Relaxed structures from a DFT study of interstitial H in amorphous In-Ga-Zn oxide (In:Ga:Zn = 2:1:1)

They can include metastable forms and reference structures, such as a clean host or a free molecule. Learned potentials proposed many of the starting structures, and made any amorphous part.

A periodic cell (Ga18HIn36O99Zn18, charge +1), relaxed in r2SCAN:
172
Lattice="13.0015 0 0 0 13.0015 0 0 0 13.0015" pbc="T T T"
O 3.275 1.792 0.067
Zn 7.227 2.899 0.133
O 12.086 6.33 0.089
In 2.819 3.73 0.249
O 0.76 4.166 0.329
Ga 2.292 12.243 0.379
O 7.727 6.3 0.52
In 9.562 12.628 0.465
O 6.643 1.02 0.564
In 1.13 6.4 0.562
O 3.872 10.846 0.583
O 11.256 11.382 0.562
Ga 7.792 8.155 0.734
O 9.576 8.695 0.704
In 3.77 8.752 0.663
O 5.67 4.022 0.858
Ga 9.141 5.219 0.979
O 3.203 5.639 0.959
O 5.37 7.522 1.004
Zn 4.783 1.38 1.107
O 1.867 8.263 1.198
O 11.385 3.544 1.369
Ga 9.998 2.403 1.538
O 1.122 11.19 1.522
O 8.465 3.575 1.684
O 12.107 8.632 1.745
O 3.272 0.024 1.815
In 12.533 12.641 1.804
Ga 0.762 9.447 1.995
O 10.592 0.723 2.134
O 8.913 11.454 2.081
In 10.449 9.928 2.155
O 2.436 3.342 2.438
In 0.208 3.593 2.393
O 10.05 5.903 2.415
O 7.293 8.824 2.43
Zn 6.957 0.745 2.58
Zn 2.385 1.404 2.739
O 1.038 5.748 2.71
In 4.202 11.371 2.68
O 0.389 1.33 2.809
O 5.495 2.058 2.843
Ga 2.934 5.169 2.801
Zn 7.286 10.688 2.784
In 6.257 4.052 2.894
Zn 11.33 7.242 2.905
O 4.156 9.248 3.021
In 5.587 7.675 3.12
O 6.081 12.075 3.151
O 4.73 5.669 3.407
O 11.56 11.334 3.444
O 7.485 5.516 3.736
O 8.343 1.118 3.864
Ga 9.289 5.226 3.937
O 10.075 8.625 3.857
O 0.87 9.366 3.857
In 9.705 12.457 3.865
O 10.11 3.648 4.415
O 3.119 1.301 4.58
O 0.032 3.355 4.62
O 3.416 11.466 4.628
Zn 5.088 1.708 4.716
O 2.553 4.875 4.702
O 11.944 6.493 4.689
In 1.027 6.557 4.704
Zn 8.338 9.086 4.67
O 8.231 11.087 4.716
In 12.654 1.125 4.821
Ga 12.8 10.608 4.766
In 2.828 9.493 4.86
O 0.663 12.246 4.895
O 5.93 3.559 5.048
O 2.858 7.444 5.034
O 6.581 7.994 5.029
Ga 9.356 2.095 5.084
O 10.694 0.793 5.212
In 2.086 2.998 5.39
Zn 11.644 4.536 5.41
In 4.504 5.069 5.511
Ga 2.397 12.755 5.49
O 9.426 6.142 5.601
Zn 7.419 6.312 5.564
Zn 6.724 11.933 5.559
In 10.718 7.957 5.861
O 5.751 0.465 6.009
O 11.815 9.773 6.085
O 1.167 1.365 6.294
O 3.748 3.365 6.637
O 8.819 8.743 6.589
O 1.526 10.068 6.556
O 8.642 2.378 6.72
Zn 6.964 3.371 6.684
O 0.985 6.502 6.817
O 4.013 9.198 6.758
In 6.01 8.719 6.914
O 4.778 6.358 7.083
O 7.361 5.281 7.223
In 2.875 7.333 7.209
O 6.716 10.682 7.214
O 2.989 12.601 7.347
O 11.417 4.568 7.352
H 0.208 3.013 7.474
In 9.411 5.527 7.769
In 8.983 10.362 7.822
In 4.951 0.75 7.884
In 12.905 10.259 7.898
O 10.772 7.15 7.953
In 3.002 10.56 8.029
O 9.456 12.333 8.063
O 12.655 12.427 8.083
O 6.414 2.345 8.247
In 1.309 0.719 8.319
In 8.281 1.085 8.386
O 0.216 2.634 8.359
Ga 3.603 3.611 8.428
In 12.765 6.046 8.386
O 2.23 4.796 8.772
O 10.946 10.122 8.811
O 3.357 1.782 8.865
In 6.09 6.013 8.877
O 6.123 8.096 8.886
Ga 11.066 12.653 8.985
O 6.487 12.804 9
In 11.318 3.252 9.113
Ga 6.32 10.979 9.126
O 10.379 1.406 9.18
O 2.966 7.675 9.25
O 12.9 8.002 9.212
O 9.471 4.156 9.393
O 5.058 4.266 9.375
Ga 11.089 8.369 9.393
O 1.43 10.4 9.395
O 4.539 10.549 9.46
O 7.882 10.064 9.643
O 8.02 6.312 9.784
Zn 1.141 3.592 10.046
Ga 6.319 2.943 10.079
O 12.525 4.756 10.107
Zn 4.633 8.417 10.125
O 1.2 1.427 10.371
O 7.945 1.766 10.399
Zn 8.055 8.149 10.398
In 3.079 5.808 10.465
In 1.428 8.67 10.617
Ga 8.642 4.939 10.848
O 10.071 8.005 10.824
O 11.677 12.603 10.813
In 3.254 1.457 11.037
O 5.313 1.698 10.995
O 5.006 6.499 10.987
Zn 9.787 1.738 11.104
O 2.779 3.764 11.149
O 11.7 2.454 11.371
O 7.077 4.095 11.442
O 5.955 11.4 11.43
In 6.798 0.298 11.489
Ga 12.815 0.95 11.488
Ga 4.179 10.966 11.529
O 1.683 6.815 11.584
O 3.518 9.2 11.563
O 2.976 12.368 11.614
Zn 7.74 10.477 11.682
O 12.758 9.338 11.81
Zn 12.136 11.073 11.831
O 8.573 12.145 11.768
O 7.215 8.734 12.091
In 11.9 4.377 12.337
O 9.793 4.841 12.277
In 11.238 8.105 12.586
In 5.736 5.813 12.818
O 0.571 0.215 12.988
O 9.309 1.674 12.959

A periodic cell (Ga18HIn36O99Zn18, charge +1), relaxed in HSE06:
172
Lattice="13.0015 0 0 0 13.0015 0 0 0 13.0015" pbc="T T T"
O 3.308 1.802 0.048
Zn 7.2 2.945 0.145
O 12.113 6.338 0.07
In 2.785 3.712 0.243
O 0.753 4.176 0.328
Ga 2.285 12.25 0.372
In 9.586 12.603 0.469
O 6.641 1.071 0.55
O 7.711 6.31 0.554
In 1.142 6.399 0.568
In 3.743 8.777 0.638
O 3.852 10.853 0.576
O 11.273 11.378 0.562
O 9.616 8.676 0.727
Ga 7.836 8.157 0.769
O 5.697 4.08 0.889
Ga 9.129 5.217 0.982
O 3.202 5.605 0.954
O 5.308 7.547 1.034
Zn 4.778 1.37 1.13
O 1.868 8.262 1.206
O 11.405 3.535 1.362
Ga 10.022 2.388 1.5
O 1.106 11.195 1.489
O 8.498 3.556 1.648
O 3.254 0.03 1.81
O 12.12 8.632 1.755
In 12.535 12.647 1.797
Ga 0.768 9.456 1.992
O 10.603 0.717 2.128
O 8.95 11.435 2.083
In 10.478 9.927 2.166
O 2.427 3.333 2.424
In 0.215 3.595 2.387
O 10.048 5.888 2.419
O 7.283 8.826 2.438
Zn 6.96 0.769 2.574
O 1.052 5.742 2.71
In 4.185 11.373 2.669
O 0.374 1.334 2.806
Zn 2.366 1.396 2.758
Ga 2.938 5.157 2.79
Zn 7.295 10.707 2.766
O 5.495 2.077 2.852
In 6.227 4.07 2.92
Zn 11.313 7.245 2.914
O 6.063 12.087 2.995
In 5.566 7.717 3.129
O 4.144 9.268 3.051
O 4.725 5.693 3.421
O 11.567 11.345 3.444
O 8.361 1.115 3.845
O 7.498 5.471 3.759
O 0.888 9.422 3.842
In 9.711 12.462 3.847
Ga 9.298 5.213 3.942
O 10.079 8.637 3.861
O 10.107 3.646 4.448
O 3.093 1.306 4.601
O 0.041 3.37 4.598
O 3.414 11.468 4.616
Zn 5.073 1.705 4.721
O 2.563 4.86 4.687
In 1.033 6.513 4.713
O 11.961 6.505 4.696
Zn 8.35 9.122 4.699
O 8.197 11.117 4.688
In 12.652 1.147 4.811
Ga 12.819 10.638 4.765
In 2.81 9.501 4.864
O 0.662 12.287 4.89
O 6.578 8.002 5.045
Ga 9.359 2.08 5.079
O 5.908 3.563 5.065
O 2.811 7.46 5.059
O 10.702 0.789 5.193
In 2.076 3.004 5.405
Zn 11.649 4.535 5.411
In 4.492 5.062 5.511
Ga 2.395 12.74 5.49
O 9.442 6.152 5.593
Zn 7.439 6.325 5.559
Zn 6.74 11.916 5.649
In 10.736 7.971 5.857
O 5.717 0.441 6.005
O 11.844 9.773 6.07
O 1.121 1.415 6.308
O 1.512 10.167 6.524
O 3.723 3.388 6.645
O 8.881 8.779 6.586
O 8.615 2.323 6.703
Zn 6.974 3.378 6.691
O 1.001 6.439 6.824
O 3.961 9.189 6.771
In 5.943 8.698 6.91
O 4.779 6.356 7.061
O 7.387 5.291 7.23
In 2.869 7.298 7.22
O 6.713 10.624 7.219
O 2.965 12.618 7.347
O 11.419 4.555 7.354
H 0.191 2.965 7.482
In 9.436 5.523 7.746
In 4.953 0.76 7.884
O 10.782 7.135 7.942
In 8.998 10.335 7.882
In 12.893 10.3 7.872
In 2.98 10.576 8.018
O 9.461 12.308 8.105
O 12.66 12.442 8.1
O 6.414 2.338 8.243
In 1.308 0.74 8.31
In 8.273 1.059 8.379
O 0.2 2.631 8.381
Ga 3.623 3.615 8.437
In 12.764 6.017 8.377
O 2.257 4.792 8.795
O 10.969 10.076 8.8
O 3.369 1.787 8.86
In 6.106 6.01 8.877
O 6.078 8.076 8.864
O 6.491 12.781 8.922
Ga 11.072 12.689 8.987
In 11.318 3.265 9.131
Ga 6.306 10.97 9.118
O 10.377 1.426 9.159
O 2.954 7.644 9.249
O 12.906 7.925 9.241
O 9.487 4.191 9.387
O 5.089 4.268 9.363
Ga 11.116 8.335 9.39
O 1.411 10.347 9.359
O 4.52 10.56 9.436
O 7.855 10.041 9.655
O 7.992 6.317 9.826
Zn 1.149 3.591 10.041
Ga 6.33 2.921 10.071
O 12.534 4.754 10.104
Zn 4.609 8.398 10.118
O 1.216 1.414 10.365
O 7.947 1.718 10.38
In 3.081 5.799 10.485
Zn 8.095 8.135 10.465
In 1.414 8.643 10.602
Ga 8.641 4.935 10.849
O 10.099 8.005 10.83
O 11.678 12.619 10.809
O 5.317 1.661 10.949
In 3.263 1.457 11.031
O 4.992 6.483 11.02
Zn 9.791 1.715 11.087
O 2.78 3.759 11.155
O 11.713 2.47 11.358
O 7.103 4.049 11.425
O 5.931 11.428 11.39
In 6.807 0.309 11.527
Ga 12.822 0.964 11.48
O 3.515 9.216 11.548
Ga 4.161 10.978 11.499
O 1.723 6.831 11.611
O 2.965 12.376 11.609
Zn 7.684 10.479 11.683
O 12.754 9.337 11.787
Zn 12.144 11.08 11.83
O 8.54 12.129 11.818
O 7.235 8.73 12.137
In 11.896 4.386 12.343
O 9.794 4.868 12.279
In 11.26 8.106 12.587
O 9.37 1.621 12.94
In 5.702 5.865 12.868
O 0.566 0.231 12.984

A periodic cell (Ga18HIn36O99Zn18, charge +1), relaxed in r2SCAN:
172
Lattice="13.0015 0 0 0 13.0015 0 0 0 13.0015" pbc="T T T"
O 0.5 0.446 0.033
O 3.186 1.659 0.041
O 12.083 6.328 0.089
Zn 7.241 2.849 0.162
In 2.762 3.653 0.195
O 0.738 4.146 0.295
O 7.804 6.284 0.436
Ga 2.186 12.647 0.401
In 9.548 12.671 0.427
O 11.251 11.422 0.521
O 6.621 0.964 0.58
In 1.128 6.391 0.554
Ga 7.787 8.126 0.729
In 3.849 8.629 0.74
O 9.568 8.71 0.663
O 5.667 3.978 0.83
O 4.412 10.645 0.757
O 3.15 5.581 0.936
Ga 9.195 5.204 0.954
O 5.454 7.38 1.034
Zn 4.743 1.341 1.121
O 1.878 8.284 1.166
O 11.38 3.559 1.379
O 1.127 11.272 1.408
Ga 9.986 2.427 1.521
O 8.464 3.596 1.684
O 12.123 8.685 1.706
In 12.499 12.681 1.798
Ga 0.796 9.519 1.93
O 3.283 12.997 1.877
O 8.889 11.47 2.028
O 10.559 0.739 2.104
In 10.435 9.956 2.094
O 2.411 3.257 2.316
In 0.195 3.518 2.416
O 10.002 5.968 2.409
O 7.322 8.799 2.444
Zn 6.908 0.707 2.596
O 0.968 5.679 2.659
Zn 7.26 10.688 2.724
O 5.484 2.054 2.838
Ga 2.851 5.049 2.768
In 4.176 11.308 2.759
O 0.399 1.296 2.887
In 6.171 4.043 2.889
Zn 11.326 7.284 2.881
Zn 2.436 1.425 2.96
In 5.66 7.548 3.144
O 4.168 9.082 3.076
O 6.063 12.036 3.27
O 4.596 5.578 3.424
O 11.558 11.358 3.39
O 7.341 5.605 3.675
O 10.097 8.668 3.83
O 0.909 9.422 3.797
In 9.699 12.465 3.833
O 8.293 1.072 3.888
Ga 9.16 5.292 3.883
O 9.927 3.685 4.347
O 3.291 1.067 4.585
O 2.34 4.648 4.65
Zn 8.32 9.066 4.577
Zn 5.066 1.699 4.746
O 12.85 3.377 4.714
In 0.942 6.364 4.666
O 11.886 6.535 4.686
Ga 12.756 10.594 4.671
O 8.277 11.062 4.663
O 3.343 11.291 4.678
In 2.868 9.299 4.847
In 12.703 1.109 4.903
Ga 9.322 2.092 5.06
O 5.864 3.562 5.083
O 6.568 7.965 5.063
O 0.65 12.151 5.084
O 10.695 0.821 5.157
O 2.711 7.267 5.152
Zn 11.429 4.562 5.357
Zn 6.794 12.008 5.444
In 4.243 4.871 5.453
Ga 2.445 12.731 5.501
O 9.346 6.172 5.566
Zn 7.344 6.277 5.595
In 10.66 7.986 5.845
O 5.88 0.522 6.042
O 11.869 9.757 6.057
O 1.292 1.361 6.217
In 1.415 3.51 6.283
H 4.768 7.074 6.626
O 8.753 8.804 6.568
O 8.639 2.4 6.708
Zn 6.929 3.345 6.687
O 3.519 3.372 6.73
O 4.18 9.049 6.658
O 0.948 5.882 6.79
O 1.619 9.394 6.776
In 6.235 8.956 6.916
O 4.559 6.225 7.051
O 7.301 5.271 7.247
O 6.846 10.88 7.243
O 11.254 4.602 7.296
In 2.505 7.367 7.285
O 2.995 12.489 7.36
In 9.345 5.521 7.813
In 9.019 10.406 7.831
In 4.977 0.672 7.865
O 10.719 7.188 7.934
In 12.965 10.259 7.865
In 3.095 10.427 7.982
O 12.686 12.427 8.039
O 9.49 12.362 8.071
In 1.305 0.791 8.247
O 0.452 2.858 8.182
O 6.412 2.324 8.256
In 8.305 1.1 8.364
In 12.608 6.024 8.359
Ga 3.695 3.585 8.521
O 2.408 4.88 8.816
O 6.157 8.039 8.779
O 10.995 10.137 8.78
O 3.44 1.732 8.877
In 11.457 3.211 8.927
In 6.127 6.014 8.948
Ga 11.11 12.67 8.958
O 10.452 1.431 9.113
O 12.949 7.979 9.112
O 6.508 12.845 9.088
Ga 6.362 11.024 9.22
O 2.978 7.718 9.256
O 4.651 10.394 9.315
O 9.561 4.108 9.415
O 5.154 4.259 9.41
Ga 11.142 8.399 9.378
O 1.48 10.427 9.364
O 7.917 10.034 9.643
O 8.093 6.29 9.773
Zn 1.195 3.631 9.917
Ga 6.372 2.919 10.092
O 12.531 4.753 10.06
Zn 4.677 8.493 10.082
O 1.231 1.342 10.327
O 7.987 1.773 10.384
Zn 8.122 8.139 10.403
In 3.105 5.851 10.526
In 1.471 8.719 10.61
Ga 8.71 4.902 10.838
O 10.119 7.997 10.795
O 11.692 12.607 10.788
In 3.289 1.388 10.994
Zn 9.817 1.893 11.049
O 5.052 6.526 10.968
O 5.345 1.739 11.079
O 2.802 3.717 11.111
O 11.709 2.473 11.317
O 5.954 11.379 11.329
Ga 12.803 0.983 11.425
In 6.815 0.294 11.473
O 7.124 4.102 11.453
O 1.668 6.852 11.578
O 3.569 9.207 11.63
O 12.716 9.329 11.702
Zn 7.745 10.449 11.706
Zn 12.094 11.059 11.788
O 8.558 12.12 11.757
O 3.037 12.308 11.776
Ga 4.265 10.932 11.895
O 7.214 8.707 12.077
In 11.935 4.378 12.282
O 9.846 4.802 12.268
In 11.249 8.099 12.578
In 5.84 5.738 12.751
O 9.284 1.719 12.923

A periodic cell (Ga18HIn36O99Zn18, charge +1), relaxed in HSE06:
172
Lattice="13.0015 0 0 0 13.0015 0 0 0 13.0015" pbc="T T T"
O 0.498 0.451 0.027
O 3.201 1.682 0.036
O 12.115 6.338 0.064
Zn 7.214 2.883 0.169
In 2.729 3.652 0.196
O 0.729 4.159 0.293
Ga 2.176 12.64 0.399
In 9.567 12.641 0.418
O 7.788 6.286 0.478
O 11.264 11.415 0.518
O 6.622 0.997 0.568
In 1.142 6.393 0.559
In 3.832 8.65 0.723
O 9.609 8.681 0.692
Ga 7.834 8.124 0.766
O 4.378 10.654 0.756
O 5.69 4.029 0.858
O 3.138 5.557 0.946
Ga 9.184 5.194 0.96
Zn 4.742 1.348 1.125
O 5.391 7.385 1.069
O 1.882 8.286 1.177
O 11.402 3.543 1.371
O 1.111 11.278 1.386
Ga 10.014 2.405 1.472
O 8.5 3.563 1.64
O 12.132 8.683 1.714
In 12.496 12.686 1.789
O 3.273 0 1.868
Ga 0.795 9.526 1.924
O 8.914 11.452 2.018
O 10.564 0.727 2.094
In 10.457 9.952 2.103
O 2.39 3.26 2.318
In 0.196 3.527 2.416
O 10.002 5.941 2.417
O 7.308 8.796 2.451
Zn 6.908 0.723 2.592
O 0.969 5.675 2.667
Zn 7.277 10.696 2.722
O 5.484 2.068 2.84
Ga 2.844 5.047 2.773
In 4.172 11.323 2.758
O 0.38 1.297 2.883
In 6.135 4.06 2.916
Zn 11.308 7.281 2.891
Zn 2.416 1.421 2.954
O 4.161 9.117 3.094
In 5.628 7.59 3.158
O 6.057 12.041 3.225
O 4.586 5.587 3.447
O 11.555 11.366 3.383
O 7.352 5.56 3.705
O 10.104 8.673 3.831
O 0.909 9.475 3.782
In 9.704 12.468 3.812
O 8.304 1.06 3.878
Ga 9.166 5.276 3.897
O 9.925 3.679 4.382
O 3.255 1.089 4.591
Zn 8.339 9.086 4.614
O 8.268 11.078 4.636
Zn 5.047 1.682 4.742
O 12.858 3.383 4.713
O 2.337 4.649 4.659
In 0.94 6.339 4.678
O 11.897 6.542 4.698
Ga 12.75 10.617 4.669
O 3.322 11.313 4.661
In 2.833 9.332 4.836
In 12.699 1.119 4.891
O 10.701 0.812 5.137
Ga 9.325 2.074 5.055
O 5.845 3.546 5.1
O 2.66 7.311 5.137
O 6.554 7.969 5.086
O 0.637 12.172 5.084
Zn 11.432 4.557 5.367
In 4.231 4.831 5.458
Zn 6.796 12.001 5.456
Ga 2.43 12.742 5.503
O 9.361 6.174 5.568
Zn 7.365 6.29 5.603
In 10.683 7.993 5.846
O 5.83 0.486 6.04
O 11.884 9.76 6.049
O 1.259 1.37 6.225
In 1.41 3.5 6.288
H 4.78 7.033 6.519
O 8.819 8.818 6.563
O 4.131 9.079 6.643
O 8.617 2.344 6.694
O 3.493 3.366 6.745
Zn 6.942 3.35 6.697
O 0.968 5.889 6.803
O 1.602 9.423 6.782
In 6.158 8.957 6.921
O 4.541 6.225 6.991
O 6.866 10.837 7.231
O 11.265 4.598 7.306
O 7.328 5.276 7.262
In 2.521 7.4 7.259
O 2.965 12.502 7.362
In 9.367 5.524 7.81
In 4.981 0.685 7.872
O 10.735 7.171 7.936
In 12.954 10.272 7.861
In 9.021 10.382 7.863
In 3.064 10.454 7.981
O 9.486 12.339 8.117
O 12.688 12.425 8.057
In 1.296 0.8 8.244
O 0.453 2.861 8.19
O 6.418 2.312 8.255
In 8.303 1.079 8.361
In 12.625 6.015 8.354
Ga 3.706 3.583 8.529
O 6.107 8.007 8.744
O 2.428 4.871 8.837
O 11.003 10.104 8.77
O 3.457 1.732 8.886
In 11.467 3.223 8.938
In 6.156 6.007 8.971
Ga 11.114 12.687 8.96
O 10.463 1.444 9.091
O 12.95 7.944 9.132
O 6.508 12.83 9.05
O 2.96 7.704 9.24
Ga 6.359 11.018 9.198
O 4.656 10.382 9.257
O 9.575 4.129 9.412
O 5.184 4.254 9.385
Ga 11.157 8.377 9.376
O 1.465 10.404 9.361
O 7.891 10.006 9.647
O 8.092 6.297 9.806
Zn 1.202 3.639 9.916
Ga 6.382 2.904 10.086
O 12.54 4.762 10.054
Zn 4.648 8.495 10.05
O 1.245 1.326 10.319
O 7.992 1.744 10.367
In 3.11 5.851 10.528
Zn 8.17 8.128 10.471
In 1.459 8.7 10.595
Ga 8.716 4.891 10.841
O 10.151 8.007 10.811
O 11.696 12.62 10.786
In 3.294 1.401 10.998
Zn 9.833 1.865 11.027
O 5.051 6.499 10.986
O 5.351 1.718 11.056
O 2.803 3.72 11.121
O 11.732 2.491 11.297
O 5.924 11.399 11.307
Ga 12.813 0.994 11.417
O 7.142 4.074 11.442
In 6.82 0.298 11.483
O 1.715 6.87 11.599
O 3.58 9.223 11.617
O 12.73 9.332 11.706
Zn 7.683 10.448 11.7
Zn 12.114 11.067 11.788
O 8.521 12.104 11.79
O 3.034 12.325 11.782
Ga 4.25 10.946 11.9
O 7.241 8.696 12.124
In 11.934 4.387 12.284
O 9.852 4.832 12.272
In 11.279 8.104 12.584
In 5.822 5.78 12.788
O 9.353 1.662 12.892

A periodic cell (Ga18HIn36O99Zn18, charge +1), relaxed in r2SCAN:
172
Lattice="13.0015 0 0 0 13.0015 0 0 0 13.0015" pbc="T T T"
O 3.21 1.677 0.043
O 0.475 0.409 0.082
In 2.752 3.638 0.114
Zn 7.271 2.857 0.185
O 0.753 4.181 0.226
O 12.037 6.311 0.162
Ga 2.139 12.56 0.435
O 7.713 6.263 0.539
In 9.525 12.64 0.467
O 6.628 0.979 0.601
In 1.089 6.401 0.587
O 11.215 11.381 0.556
Ga 7.742 8.122 0.723
In 3.809 8.665 0.741
O 9.538 8.661 0.691
O 3.2 5.545 0.837
O 4.464 10.643 0.786
O 5.66 3.926 0.908
Ga 9.139 5.204 0.986
Zn 4.767 1.406 1.097
O 5.393 7.42 1.06
O 11.422 3.507 1.334
O 1.883 8.25 1.256
Ga 10.01 2.398 1.516
O 1.125 11.229 1.462
O 8.502 3.553 1.686
O 12.104 8.653 1.741
In 12.464 12.627 1.818
O 3.276 12.998 1.879
Ga 0.763 9.48 1.972
O 10.553 0.719 2.148
In 10.399 9.906 2.125
O 8.862 11.446 2.067
O 2.413 3.263 2.3
In 0.216 3.52 2.357
O 10.012 5.895 2.442
O 7.29 8.805 2.435
Zn 6.896 0.694 2.611
Ga 2.928 5.072 2.701
O 1.058 5.689 2.667
Zn 7.241 10.67 2.778
In 4.192 11.33 2.755
O 0.403 1.241 2.882
Zn 2.417 1.388 2.863
O 5.439 2.017 2.906
Zn 11.321 7.231 2.896
In 6.114 4.013 2.985
O 4.131 9.188 3.137
In 5.6 7.665 3.154
O 6.06 12.039 3.318
O 4.669 5.668 3.375
O 11.508 11.329 3.418
O 7.436 5.344 3.835
O 10.085 8.613 3.846
O 0.875 9.398 3.843
O 8.28 1.097 3.875
Ga 9.262 5.157 3.939
In 9.635 12.436 3.868
O 10.109 3.589 4.381
O 12.981 3.324 4.577
O 2.53 4.731 4.591
O 3.277 11.46 4.639
O 3.067 1.365 4.719
In 1.044 6.425 4.707
O 11.969 6.474 4.679
Zn 8.34 9.058 4.669
Ga 12.693 10.56 4.703
O 8.237 11.045 4.721
In 12.58 1.043 4.849
Zn 5.029 1.672 4.774
In 2.811 9.433 4.876
O 6.589 7.94 5.042
O 0.579 12.138 5.048
Ga 9.303 2.081 5.077
O 2.868 7.333 5.088
O 10.618 0.755 5.229
O 5.562 3.595 5.23
Zn 11.615 4.489 5.408
In 1.9 3.007 5.527
In 4.321 5.322 5.519
Zn 6.676 11.88 5.534
O 9.424 6.09 5.591
Zn 7.43 6.285 5.6
Ga 2.319 12.76 5.553
In 10.706 7.902 5.855
O 5.711 0.428 6.037
O 11.821 9.718 6.076
O 1.074 1.293 6.297
O 8.826 8.692 6.575
O 8.541 2.411 6.677
Zn 6.842 3.392 6.699
O 4.074 9.299 6.674
O 1.083 6.225 6.833
O 1.578 9.517 6.783
In 5.992 8.679 6.944
O 3.137 3.939 7.01
O 7.331 5.266 7.248
O 4.72 6.503 7.152
O 6.758 10.645 7.195
H 2.5 4.647 7.292
O 11.363 4.574 7.319
In 2.72 7.546 7.276
O 2.9 12.564 7.377
In 9.392 5.472 7.81
In 8.963 10.337 7.786
In 4.951 0.695 7.925
In 12.89 10.222 7.9
O 10.761 7.123 7.955
O 9.404 12.316 8.029
O 12.577 12.378 8.029
In 3.007 10.55 8.074
In 1.169 0.764 8.343
O 6.386 2.317 8.264
In 8.271 1.092 8.35
In 12.729 6.048 8.37
O 0.397 2.72 8.551
O 3.38 1.767 8.839
O 10.918 10.107 8.799
Ga 3.482 3.625 8.942
In 6.059 6.013 8.888
O 6.178 8.084 8.94
Ga 11.011 12.619 8.947
In 11.429 3.192 8.983
O 2.237 5.065 9.012
O 6.507 12.785 9.001
O 10.372 1.395 9.109
Ga 6.345 10.96 9.117
O 12.908 8.043 9.16
O 2.968 7.877 9.314
O 9.53 4.076 9.417
O 5.125 4.25 9.444
Ga 11.077 8.358 9.382
O 1.388 10.515 9.418
O 4.597 10.476 9.379
O 7.908 10.047 9.637
O 8.024 6.239 9.777
Ga 6.338 2.897 10.108
Zn 1.042 3.747 10.065
O 12.413 4.858 10.125
Zn 4.685 8.565 10.153
O 1.279 0.901 10.423
O 7.95 1.743 10.392
Zn 8.022 8.105 10.36
In 3.06 6.083 10.589
In 1.389 8.811 10.635
Ga 8.656 4.869 10.839
O 10.052 7.974 10.805
O 11.564 12.603 10.811
In 3.255 1.255 11
O 5.301 1.648 11.017
Zn 9.82 1.775 11.043
O 2.777 3.547 10.976
O 5.016 6.515 11.053
O 11.742 2.447 11.312
Ga 12.781 0.91 11.443
O 5.982 11.38 11.359
In 6.824 0.272 11.485
O 7.092 4.045 11.494
O 1.575 6.953 11.636
O 3.551 9.231 11.674
Zn 7.757 10.431 11.665
O 12.663 9.342 11.784
Zn 11.968 11.04 11.768
O 8.572 12.107 11.774
Ga 4.317 10.929 11.926
O 3.054 12.253 11.864
O 7.189 8.699 12.071
In 11.872 4.383 12.286
O 9.787 4.832 12.286
In 11.195 8.059 12.573
O 9.324 1.677 12.919
In 5.741 5.715 12.851
